Relaxed structures from a DFT study of Rh on W's site at the coherent twin boundary on (112) in W (Im-3m)

They can include metastable forms and reference structures, such as a clean host or a free molecule. Learned potentials proposed many of the starting structures, and made any amorphous part.

A guest at one site (RhW167), relaxed in r2SCAN with the slip held:
168
Lattice="0 -8.9631 0 8.2331 4.4815 0 0 0 36.4246" pbc="T T T"
W 0.913 -6.722 1.216
W 3.657 -6.722 1.218
W 0.913 -2.241 1.216
W 3.656 -2.241 1.216
W 6.404 -2.241 1.218
W 6.403 2.241 1.218
W 0.003 -4.481 2.513
W 2.747 -4.482 2.511
W 5.488 -4.482 2.512
W 0.003 0 2.513
W 2.747 0 2.511
W 5.488 0 2.512
W 1.835 -6.722 3.814
W 1.835 -2.241 3.808
W 4.581 -2.241 3.806
W 7.319 -2.241 3.8
W 4.578 2.241 3.815
W 7.323 2.241 3.808
W 0.924 -4.485 5.097
W 3.669 -4.483 5.097
W 6.418 -4.478 5.096
W 0.924 0.004 5.097
W 3.669 0.002 5.097
W 6.418 -0.003 5.096
W 0.014 -6.722 6.397
W 2.738 -6.722 6.404
W 0.005 -2.241 6.395
W 2.745 -2.241 6.384
W 5.494 -2.241 6.4
W 5.5 2.241 6.4
W 1.842 -4.488 7.668
W 4.578 -4.485 7.651
W 7.337 -4.471 7.67
W 1.842 0.007 7.668
W 4.578 0.004 7.651
W 7.337 -0.01 7.67
Rh 0.842 -6.722 9.022
W 3.68 -6.722 9.022
W 0.919 -2.241 9.022
W 3.651 -2.241 9.022
W 6.328 -2.241 9.022
W 6.401 2.241 9.022
W 1.842 -4.488 10.377
W 4.578 -4.485 10.394
W 7.337 -4.471 10.374
W 1.842 0.007 10.377
W 4.578 0.004 10.394
W 7.337 -0.01 10.374
W 0.014 -6.722 11.648
W 2.738 -6.722 11.641
W 0.005 -2.241 11.65
W 5.494 -2.241 11.644
W 5.5 2.241 11.645
W 2.745 -2.241 11.661
W 0.924 -4.485 12.948
W 3.669 -4.483 12.948
W 6.418 -4.478 12.948
W 0.924 0.004 12.948
W 3.669 0.002 12.948
W 6.418 -0.003 12.948
W 1.835 -6.722 14.231
W 1.835 -2.241 14.237
W 4.581 -2.241 14.239
W 7.319 -2.241 14.245
W 4.578 2.241 14.23
W 7.323 2.241 14.237
W 0.003 -4.481 15.532
W 2.747 -4.482 15.534
W 5.488 -4.482 15.533
W 0.003 0 15.532
W 2.747 0 15.534
W 5.488 0 15.533
W 0.913 -6.722 16.829
W 3.657 -6.722 16.827
W 0.913 -2.241 16.829
W 3.656 -2.241 16.829
W 6.404 -2.241 16.826
W 6.403 2.241 16.827
W 1.826 -4.482 18.123
W 4.573 -4.48 18.122
W 7.315 -4.482 18.124
W 1.826 0 18.123
W 4.573 -0.001 18.122
W 7.315 0.001 18.124
W 2.741 -6.722 19.418
W 2.74 -2.241 19.418
W 5.484 -2.241 19.419
W 8.229 -2.241 19.418
W 5.484 2.241 19.418
W 8.229 2.241 19.418
W 0.909 -4.482 20.714
W 3.653 -4.482 20.714
W 6.398 -4.482 20.714
W 0.909 0 20.714
W 3.653 0 20.714
W 6.398 0 20.714
W 1.821 -6.722 22.011
W 1.821 -2.241 22.012
W 4.566 -2.241 22.011
W 7.31 -2.241 22.012
W 4.566 2.241 22.011
W 7.31 2.241 22.011
W 2.733 -4.481 23.299
W 5.478 -4.481 23.299
W 8.222 -4.481 23.299
W 2.733 0 23.299
W 5.478 0 23.299
W 8.222 0 23.299
W 0.917 -6.722 24.599
W 3.662 -6.722 24.599
W 0.917 -2.241 24.599
W 3.662 -2.241 24.599
W 6.406 -2.241 24.599
W 6.406 2.241 24.6
W 1.827 -4.481 25.864
W 4.572 -4.482 25.863
W 7.316 -4.481 25.863
W 1.827 0 25.864
W 4.572 0 25.863
W 7.316 0 25.863
W 0.022 -6.722 27.235
W 2.767 -6.722 27.235
W 0.023 -2.241 27.235
W 2.767 -2.241 27.235
W 5.511 -2.241 27.235
W 5.511 2.241 27.235
W 1.827 -4.481 28.606
W 4.572 -4.482 28.606
W 7.316 -4.481 28.606
W 1.827 0 28.606
W 4.572 0 28.606
W 7.316 0 28.606
W 0.917 -6.722 29.87
W 3.662 -6.722 29.87
W 0.917 -2.241 29.87
W 3.662 -2.241 29.87
W 6.406 -2.241 29.87
W 6.406 2.241 29.87
W 2.733 -4.481 31.171
W 5.478 -4.481 31.17
W 8.222 -4.481 31.17
W 2.733 0 31.171
W 5.478 0 31.17
W 8.222 0 31.17
W 1.821 -6.722 32.458
W 1.821 -2.241 32.458
W 4.566 -2.241 32.458
W 7.31 -2.241 32.458
W 4.566 2.241 32.458
W 7.31 2.241 32.459
W 0.909 -4.482 33.755
W 3.653 -4.482 33.755
W 6.398 -4.482 33.755
W 0.909 0 33.755
W 3.653 0 33.755
W 6.398 0 33.755
W 2.741 -6.722 35.051
W 2.74 -2.241 35.051
W 5.484 -2.241 35.051
W 8.229 -2.241 35.052
W 5.484 2.241 35.051
W 8.229 2.241 35.051
W 1.826 -4.482 36.347
W 4.573 -4.48 36.347
W 7.315 -4.482 36.345
W 1.826 0 36.347
W 4.573 -0.001 36.347
W 7.315 0.001 36.345

A guest at one site (RhW167), relaxed in r2SCAN with the slip held:
168
Lattice="0 -8.9631 0 8.2331 4.4815 0 0 0 36.4246" pbc="T T T"
W 0.913 -6.721 1.218
W 3.657 -6.722 1.218
W 0.913 -2.242 1.218
W 3.657 -2.241 1.218
W 6.4 -2.242 1.218
W 6.4 2.242 1.218
W 0.001 -4.482 2.513
W 2.747 -4.482 2.513
W 5.493 -4.482 2.512
W 0.001 0 2.511
W 2.749 0 2.514
W 5.487 0 2.521
W 1.837 -6.726 3.813
W 1.837 -2.237 3.813
W 4.586 -2.238 3.812
W 7.327 -2.239 3.81
W 4.586 2.238 3.812
W 7.327 2.239 3.81
W 0.931 -4.482 5.096
W 3.682 -4.482 5.083
W 6.422 -4.482 5.105
W 0.924 0 5.073
W 3.658 0 5.114
W 6.432 0 5.104
W 0.027 -6.754 6.41
W 2.765 -6.707 6.392
W 2.765 -2.256 6.392
W 0.027 -2.209 6.41
W 5.501 -2.236 6.392
W 5.501 2.236 6.392
W 1.847 -4.482 7.64
Rh 1.905 0 7.611
W 4.589 -4.482 7.67
W 7.32 -4.482 7.675
W 4.628 0 7.655
W 7.353 0 7.667
W 3.64 -6.757 8.993
W 0.878 -6.715 9.038
W 0.878 -2.249 9.038
W 3.64 -2.206 8.993
W 6.393 -2.243 9.029
W 6.393 2.243 9.029
W 1.82 0 10.315
W 1.834 -4.482 10.374
W 4.561 -4.482 10.385
W 7.318 -4.482 10.403
W 4.587 0 10.392
W 7.311 0 10.396
W 0 -6.723 11.643
W 2.738 -6.734 11.645
W 0 -2.24 11.643
W 2.738 -2.229 11.645
W 5.478 -2.241 11.655
W 5.478 2.241 11.655
W 0.922 -4.482 12.946
W 3.659 -4.482 12.948
W 0.916 0 12.945
W 3.655 0 12.938
W 6.405 -4.482 12.953
W 6.409 0 12.954
W 1.831 -6.723 14.234
W 1.831 -2.24 14.234
W 4.575 -2.241 14.237
W 7.32 -2.239 14.238
W 4.575 2.241 14.237
W 7.32 2.239 14.238
W 0.001 -4.482 15.533
W 2.744 -4.482 15.531
W 5.488 -4.482 15.533
W 0.001 0 15.53
W 2.744 0 15.531
W 5.486 0 15.532
W 0.915 -6.722 16.827
W 3.658 -6.722 16.828
W 0.915 -2.241 16.827
W 3.658 -2.241 16.828
W 6.403 -2.241 16.828
W 6.403 2.241 16.828
W 1.829 -4.482 18.124
W 4.573 -4.482 18.122
W 7.318 -4.482 18.123
W 1.829 0 18.122
W 4.574 0 18.123
W 7.318 0 18.123
W 0 -6.723 19.419
W 2.745 -6.723 19.418
W 0 -2.24 19.419
W 2.745 -2.24 19.418
W 5.489 -2.24 19.42
W 5.489 2.24 19.42
W 0.914 -4.482 20.714
W 3.658 -4.482 20.715
W 6.403 -4.482 20.715
W 0.914 0 20.715
W 3.658 0 20.714
W 6.403 0 20.715
W 1.827 -6.722 22.012
W 1.827 -2.241 22.012
W 4.572 -2.241 22.011
W 7.316 -2.241 22.012
W 4.572 2.241 22.011
W 7.316 2.241 22.012
W 2.74 -4.482 23.299
W 5.484 -4.482 23.299
W 8.229 -4.482 23.299
W 2.74 0 23.299
W 5.484 0 23.299
W 8.229 0 23.299
W 0.923 -6.722 24.6
W 3.668 -6.722 24.6
W 0.923 -2.241 24.6
W 3.668 -2.241 24.6
W 6.412 -2.241 24.6
W 6.412 2.241 24.6
W 1.835 -4.482 25.865
W 4.579 -4.482 25.864
W 7.322 -4.482 25.864
W 1.833 0 25.865
W 4.579 0 25.865
W 7.323 0 25.865
W 0.022 -6.723 27.235
W 2.767 -6.722 27.235
W 0.022 -2.241 27.235
W 2.767 -2.241 27.235
W 5.511 -2.241 27.235
W 5.511 2.241 27.235
W 1.819 -4.482 28.608
W 4.563 -4.482 28.606
W 7.308 -4.482 28.606
W 1.82 0 28.607
W 4.562 0 28.607
W 7.308 0 28.607
W 0.91 -6.722 29.871
W 3.655 -6.722 29.871
W 0.91 -2.241 29.871
W 3.655 -2.241 29.871
W 6.398 -2.24 29.87
W 6.398 2.24 29.87
W 2.725 -4.482 31.171
W 5.471 -4.482 31.171
W 8.214 -4.482 31.171
W 2.725 0 31.172
W 5.47 0 31.171
W 8.214 0 31.172
W 1.814 -6.722 32.459
W 1.814 -2.241 32.459
W 4.558 -2.241 32.459
W 7.304 -2.241 32.46
W 4.558 2.241 32.459
W 7.304 2.241 32.46
W 0.903 -4.482 33.757
W 3.647 -4.482 33.756
W 6.391 -4.482 33.757
W 0.903 0 33.758
W 3.647 0 33.756
W 6.391 0 33.756
W 2.735 -6.722 35.052
W 2.735 -2.241 35.052
W 5.48 -2.242 35.053
W 8.223 -2.24 35.05
W 5.48 2.242 35.053
W 8.223 2.24 35.05
W 1.823 -4.482 36.346
W 4.566 -4.482 36.347
W 7.313 -4.482 36.348
W 1.823 0 36.347
W 4.568 0 36.348
W 7.311 0 36.349

A guest at one site (RhW167), relaxed in r2SCAN with the slip held:
168
Lattice="0 -8.9631 0 8.2331 4.4815 0 0 0 36.4246" pbc="T T T"
W 0.917 -6.722 1.217
W 3.655 -6.722 1.224
W 0.915 -2.241 1.215
W 3.661 -2.241 1.213
W 6.402 -2.241 1.214
W 6.404 2.241 1.215
W 0.004 -4.484 2.513
W 2.751 -4.484 2.511
W 5.492 -4.482 2.509
W 0.004 0.003 2.513
W 2.751 0.003 2.511
W 5.492 0.001 2.509
W 1.818 -6.722 3.829
W 1.844 -2.241 3.798
W 4.585 -2.241 3.81
W 7.32 -2.241 3.788
W 4.595 2.241 3.813
W 7.325 2.241 3.804
W 0.935 -4.457 5.083
W 3.674 -4.489 5.09
W 6.438 -4.457 5.104
W 0.935 -0.025 5.083
W 3.674 0.008 5.09
W 6.438 -0.024 5.104
Rh 0.049 -6.722 6.4
W 2.772 -6.722 6.382
W 2.738 -2.241 6.397
W 5.472 -2.241 6.388
W 5.505 2.241 6.395
W 8.229 2.241 6.389
W 1.812 -4.505 7.631
W 4.586 -4.479 7.649
W 1.812 0.024 7.631
W 4.586 -0.002 7.649
W 7.316 -4.484 7.671
W 7.316 0.003 7.671
W 0.912 -6.722 9.048
W 3.647 -6.722 9.012
W 0.895 -2.241 9.011
W 3.634 -2.241 9.013
W 6.398 -2.241 9.004
W 6.379 2.241 9.032
W 1.832 -4.49 10.374
W 4.573 -4.48 10.387
W 7.315 -4.488 10.385
W 1.832 0.009 10.374
W 4.573 -0.002 10.387
W 7.315 0.006 10.385
W 8.229 -2.241 11.642
W 2.745 -6.722 11.659
W 0.001 -2.241 11.65
W 2.739 -2.241 11.651
W 5.487 -2.241 11.65
W 5.484 2.241 11.657
W 0.922 -4.481 12.95
W 3.666 -4.48 12.948
W 0.922 0 12.95
W 3.666 -0.002 12.948
W 6.412 -4.481 12.951
W 6.412 -0.001 12.951
W 1.834 -6.722 14.236
W 1.836 -2.241 14.238
W 4.579 -2.241 14.237
W 7.323 -2.241 14.24
W 4.581 2.241 14.241
W 7.325 2.241 14.239
W 0.003 -4.482 15.534
W 2.747 -4.481 15.534
W 5.491 -4.482 15.533
W 0.003 0 15.534
W 2.747 -0.001 15.534
W 5.491 0 15.533
W 0.917 -6.722 16.83
W 3.66 -6.722 16.829
W 0.916 -2.241 16.829
W 3.661 -2.241 16.83
W 6.404 -2.241 16.83
W 6.406 2.241 16.83
W 1.83 -4.482 18.125
W 4.574 -4.482 18.125
W 7.318 -4.481 18.125
W 1.83 0 18.125
W 4.574 0 18.125
W 7.318 0 18.125
W -0.001 -6.722 19.421
W 2.744 -6.722 19.42
W -0.001 -2.241 19.421
W 2.744 -2.241 19.42
W 5.488 -2.241 19.421
W 5.488 2.241 19.421
W 0.912 -4.481 20.716
W 3.657 -4.482 20.716
W 6.401 -4.481 20.716
W 0.912 0 20.716
W 3.657 0 20.716
W 6.401 0 20.716
W 1.825 -6.722 22.013
W 1.825 -2.241 22.013
W 4.569 -2.241 22.012
W 7.314 -2.241 22.013
W 4.569 2.241 22.012
W 7.313 2.241 22.013
W 2.736 -4.482 23.3
W 5.481 -4.481 23.3
W 8.225 -4.482 23.3
W 2.736 0 23.3
W 5.481 0 23.3
W 8.225 0 23.3
W 0.918 -6.722 24.601
W 3.663 -6.722 24.601
W 0.918 -2.241 24.601
W 3.663 -2.241 24.601
W 6.407 -2.241 24.601
W 6.407 2.241 24.601
W 1.827 -4.481 25.865
W 4.572 -4.482 25.866
W 7.316 -4.481 25.865
W 1.827 0 25.865
W 4.572 0 25.866
W 7.316 0 25.865
W 0.015 -6.722 27.236
W 2.759 -6.722 27.236
W 0.015 -2.241 27.236
W 2.759 -2.241 27.236
W 5.504 -2.241 27.237
W 5.504 2.241 27.236
W 1.821 -4.482 28.607
W 4.566 -4.482 28.606
W 7.31 -4.482 28.607
W 1.821 0 28.607
W 4.566 0 28.606
W 7.31 0 28.607
W 0.913 -6.722 29.871
W 3.657 -6.722 29.871
W 0.913 -2.241 29.871
W 3.658 -2.241 29.871
W 6.402 -2.241 29.87
W 6.401 2.241 29.871
W 2.73 -4.482 31.171
W 5.475 -4.482 31.171
W 8.219 -4.481 31.171
W 2.73 0 31.171
W 5.475 0 31.171
W 8.219 0 31.171
W 1.82 -6.722 32.459
W 1.82 -2.241 32.459
W 4.564 -2.241 32.459
W 7.31 -2.241 32.46
W 4.564 2.241 32.459
W 7.309 2.241 32.459
W 0.909 -4.481 33.756
W 3.654 -4.481 33.756
W 6.397 -4.483 33.754
W 0.909 0 33.756
W 3.654 -0.001 33.756
W 6.397 0.001 33.754
W 8.23 2.241 35.049
W 2.742 -6.722 35.052
W 2.74 -2.241 35.051
W 5.487 -2.241 35.051
W 8.229 -2.241 35.051
W 5.486 2.241 35.053
W 1.83 -4.482 36.346
W 4.573 -4.48 36.345
W 7.319 -4.482 36.345
W 1.83 0 36.346
W 4.573 -0.002 36.345
W 7.319 0.001 36.345

A guest at one site (RhW167), relaxed in r2SCAN with the slip held:
168
Lattice="0 -8.9631 0 8.2331 4.4815 0 0 0 36.4246" pbc="T T T"
Rh 0.915 -6.722 1.21
W 3.684 -6.722 1.211
W 0.917 -2.241 1.212
W 3.658 -2.241 1.213
W 6.382 -2.241 1.211
W 6.409 2.241 1.209
W 2.727 -4.507 2.489
W 5.497 -4.479 2.504
W 2.727 0.025 2.489
W 5.497 -0.002 2.504
W 8.229 0.018 2.515
W 8.229 4.463 2.515
W 1.843 -6.722 3.822
W 1.838 -2.241 3.8
W 4.569 -2.241 3.789
W 7.345 -2.241 3.771
W 4.576 2.241 3.797
W 7.321 2.241 3.806
W 0.925 -4.484 5.081
W 3.67 -4.479 5.085
W 6.411 -4.479 5.084
W 0.925 0.002 5.081
W 3.67 -0.003 5.085
W 6.411 -0.002 5.084
W 2.743 -6.722 6.391
W 0 -2.241 6.384
W 2.743 -2.241 6.384
W 5.496 -2.241 6.373
W 8.229 -2.241 6.384
W 5.485 2.241 6.385
W 1.833 -4.481 7.647
W 4.577 -4.481 7.648
W 7.323 -4.482 7.649
W 1.833 -0.001 7.647
W 4.577 0 7.648
W 7.323 0.001 7.649
W 0.9 -6.722 9.019
W 3.643 -6.722 9.013
W 0.903 -2.241 9.022
W 3.646 -2.241 9.017
W 6.39 -2.241 9.017
W 6.393 2.241 9.017
W 1.837 -4.481 10.388
W 4.581 -4.481 10.387
W 7.324 -4.481 10.389
W 1.837 0 10.388
W 4.581 0 10.387
W 7.324 -0.001 10.389
W 0 -6.722 11.654
W 2.744 -6.722 11.652
W 2.744 -2.241 11.653
W 5.488 -2.241 11.653
W 5.488 2.241 11.652
W 8.232 2.241 11.653
W 0.925 -4.482 12.953
W 3.67 -4.482 12.953
W 6.414 -4.482 12.953
W 0.925 0 12.953
W 3.67 0 12.953
W 6.414 0 12.953
W 1.836 -6.722 14.241
W 1.836 -2.241 14.241
W 4.581 -2.241 14.241
W 7.325 -2.241 14.241
W 4.581 2.241 14.24
W 7.325 2.241 14.24
W 0.003 -4.482 15.537
W 2.748 -4.482 15.537
W 5.492 -4.481 15.537
W 0.003 0 15.537
W 2.748 0 15.537
W 5.492 0 15.537
W 0.916 -6.722 16.832
W 3.66 -6.722 16.832
W 0.916 -2.241 16.832
W 3.66 -2.241 16.833
W 6.404 -2.241 16.832
W 6.404 2.241 16.832
W 1.829 -4.481 18.128
W 4.573 -4.482 18.128
W 7.318 -4.482 18.127
W 1.829 0 18.128
W 4.573 0 18.128
W 7.318 0 18.127
W 2.743 -6.722 19.423
W 2.743 -2.241 19.423
W 5.487 -2.241 19.423
W 8.231 -2.241 19.423
W 5.487 2.241 19.423
W 8.231 2.241 19.423
W 0.911 -4.481 20.719
W 3.655 -4.481 20.719
W 6.399 -4.482 20.719
W 0.911 0 20.719
W 3.655 0 20.719
W 6.399 0 20.719
W 1.823 -6.722 22.015
W 1.823 -2.241 22.015
W 4.567 -2.241 22.015
W 7.311 -2.241 22.015
W 4.567 2.241 22.015
W 7.311 2.241 22.015
W 2.734 -4.482 23.302
W 5.478 -4.482 23.302
W 8.223 -4.481 23.302
W 2.734 0 23.302
W 5.478 0 23.302
W 8.223 0 23.302
W 0.916 -6.722 24.603
W 3.66 -6.722 24.603
W 0.916 -2.241 24.602
W 3.66 -2.241 24.603
W 6.405 -2.241 24.602
W 6.405 2.241 24.602
W 1.824 -4.482 25.868
W 4.57 -4.482 25.867
W 7.313 -4.481 25.867
W 1.824 0 25.868
W 4.57 0 25.867
W 7.313 0 25.867
W 0.014 -6.722 27.24
W 2.759 -6.722 27.238
W 0.013 -2.241 27.238
W 2.758 -2.241 27.238
W 5.501 -2.241 27.238
W 5.501 2.241 27.237
W 1.823 -4.481 28.61
W 4.567 -4.481 28.61
W 7.312 -4.483 28.606
W 1.823 -0.001 28.61
W 4.567 -0.001 28.61
W 7.312 0.001 28.606
W 0.915 -6.722 29.872
W 3.66 -6.722 29.874
W 0.915 -2.241 29.872
W 3.658 -2.241 29.872
W 6.405 -2.241 29.874
W 6.404 2.241 29.875
W 2.734 -4.482 31.173
W 5.478 -4.48 31.172
W 8.224 -4.482 31.173
W 2.734 0 31.173
W 5.478 -0.001 31.172
W 8.224 0.001 31.173
W 1.824 -6.722 32.461
W 1.823 -2.241 32.459
W 4.569 -2.241 32.459
W 7.31 -2.241 32.455
W 4.56 2.241 32.469
W 7.311 2.241 32.46
W 0.912 -4.484 33.759
W 3.659 -4.484 33.757
W 6.4 -4.484 33.756
W 0.912 0.002 33.759
W 3.659 0.003 33.757
W 6.4 0.002 33.756
W 2.747 -2.241 35.042
W 8.227 -2.241 35.028
W 8.231 2.241 35.05
W 2.723 -6.722 35.078
W 5.492 -2.241 35.052
W 5.501 2.241 35.059
W 1.84 -4.462 36.333
W 4.57 -4.485 36.343
W 1.84 -0.02 36.333
W 4.57 0.003 36.343
W 7.341 -4.456 36.357
W 7.341 -0.025 36.357

A guest at one site (RhW167), relaxed in r2SCAN with the slip held:
168
Lattice="0 -8.9631 0 8.2331 4.4815 0 0 0 36.4246" pbc="T T T"
W 0.906 -6.703 1.219
W 3.638 -6.747 1.194
W 0.906 -2.26 1.219
W 3.638 -2.216 1.194
W 6.408 -2.244 1.209
W 6.408 2.244 1.209
W 2.748 -4.482 2.503
W 5.48 -4.482 2.493
W 0.023 0 2.473
W 2.751 0 2.525
W 5.487 0 2.5
W 8.232 0 2.511
W 1.836 -6.725 3.795
W 1.836 -2.238 3.795
W 4.58 -2.242 3.798
W 7.322 -2.243 3.797
W 4.58 2.242 3.798
W 7.322 2.243 3.797
W 0.925 -4.482 5.084
W 3.67 -4.482 5.085
W 6.42 -4.482 5.075
W 0.922 0 5.084
W 3.671 0 5.089
W 6.411 0 5.085
W 2.741 -6.722 6.383
W 2.741 -2.241 6.383
W 5.488 -2.24 6.386
W 8.231 -2.24 6.383
W 5.488 2.24 6.386
W 8.231 2.24 6.383
W 4.578 -4.482 7.645
W 7.322 -4.482 7.647
W 1.832 0 7.648
W 4.578 0 7.648
W 7.327 0 7.647
W 1.836 -4.482 7.65
W 0.902 -6.723 9.018
W 3.647 -6.722 9.02
W 0.902 -2.241 9.018
W 3.647 -2.241 9.02
W 6.39 -2.24 9.016
W 6.39 2.24 9.016
W 1.836 -4.482 10.39
W 4.582 -4.482 10.388
W 7.326 -4.482 10.388
W 1.838 0 10.388
W 4.581 0 10.389
W 7.324 0 10.388
W 0 -6.722 11.653
W 2.744 -6.722 11.653
W 0 -2.241 11.653
W 2.744 -2.241 11.653
W 5.489 -2.241 11.654
W 5.489 2.241 11.654
W 0.926 -4.482 12.954
W 3.67 -4.482 12.954
W 6.415 -4.482 12.954
W 0.926 0 12.954
W 3.671 0 12.954
W 6.415 0 12.954
W 1.837 -6.722 14.241
W 1.837 -2.241 14.241
W 4.581 -2.241 14.241
W 7.326 -2.241 14.241
W 4.581 2.241 14.241
W 7.326 2.241 14.241
W 0.004 -4.482 15.538
W 2.748 -4.482 15.538
W 5.493 -4.482 15.538
W 0.004 0 15.538
W 2.748 0 15.537
W 5.493 0 15.538
W 0.916 -6.722 16.833
W 3.661 -6.722 16.833
W 0.916 -2.241 16.833
W 3.661 -2.241 16.833
W 6.405 -2.241 16.833
W 6.405 2.241 16.833
W 1.83 -4.482 18.128
W 4.574 -4.482 18.128
W 7.318 -4.482 18.129
W 1.83 0 18.128
W 4.574 0 18.128
W 7.318 0 18.129
W 2.743 -6.722 19.424
W 2.743 -2.241 19.424
W 5.487 -2.241 19.424
W 8.231 -2.241 19.424
W 5.487 2.241 19.424
W 8.231 2.241 19.424
W 0.911 -4.482 20.719
W 3.655 -4.482 20.719
W 6.399 -4.482 20.719
W 0.911 0 20.72
W 3.655 0 20.719
W 6.399 0 20.719
W 1.822 -6.722 22.016
W 1.822 -2.241 22.016
W 4.567 -2.241 22.016
W 7.311 -2.241 22.016
W 4.567 2.241 22.016
W 7.311 2.241 22.016
W 2.733 -4.482 23.303
W 5.477 -4.482 23.303
W 8.222 -4.482 23.303
W 2.733 0 23.303
W 5.477 0 23.303
W 8.222 0 23.303
W 0.915 -6.722 24.603
W 3.659 -6.722 24.604
W 0.915 -2.241 24.603
W 3.659 -2.241 24.604
W 6.403 -2.24 24.603
W 6.403 2.24 24.603
W 1.823 -4.482 25.867
W 4.568 -4.482 25.869
W 7.311 -4.482 25.868
W 1.822 0 25.869
W 4.566 0 25.869
W 7.31 0 25.869
W 0.012 -6.722 27.237
W 2.757 -6.723 27.239
W 0.012 -2.241 27.237
W 2.757 -2.241 27.239
W 5.502 -2.242 27.241
W 5.502 2.242 27.241
W 1.823 -4.482 28.607
W 4.565 -4.482 28.61
W 7.314 -4.482 28.609
W 1.827 0 28.609
W 4.57 0 28.61
W 7.314 0 28.612
W 0.918 -6.722 29.874
W 3.662 -6.722 29.874
W 0.918 -2.241 29.874
W 3.662 -2.241 29.874
W 6.405 -2.242 29.871
W 6.405 2.242 29.871
W 2.734 -4.482 31.173
W 5.481 -4.482 31.172
W 8.221 -4.482 31.168
W 2.737 0 31.173
W 5.472 0 31.182
W 8.222 0 31.172
W 1.823 -6.725 32.462
W 1.823 -2.238 32.462
W 4.571 -2.238 32.46
W 7.312 -2.239 32.459
W 4.571 2.238 32.46
W 7.312 2.239 32.459
W 3.66 -4.482 33.746
W 0.908 0 33.732
W 0.911 -4.482 33.754
W 6.405 -4.482 33.757
W 3.636 0 33.783
W 6.412 0 33.764
W 2.753 -6.703 35.038
W 2.753 -2.26 35.038
W 5.484 -2.238 35.048
W 5.484 2.238 35.048
W 0.021 -6.747 35.063
W 0.021 -2.216 35.063
W 1.83 -4.482 36.341
W 4.57 -4.482 36.343
W 7.295 -4.482 36.341
Rh 1.83 0 36.341
W 4.597 0 36.341
W 7.322 0 36.339
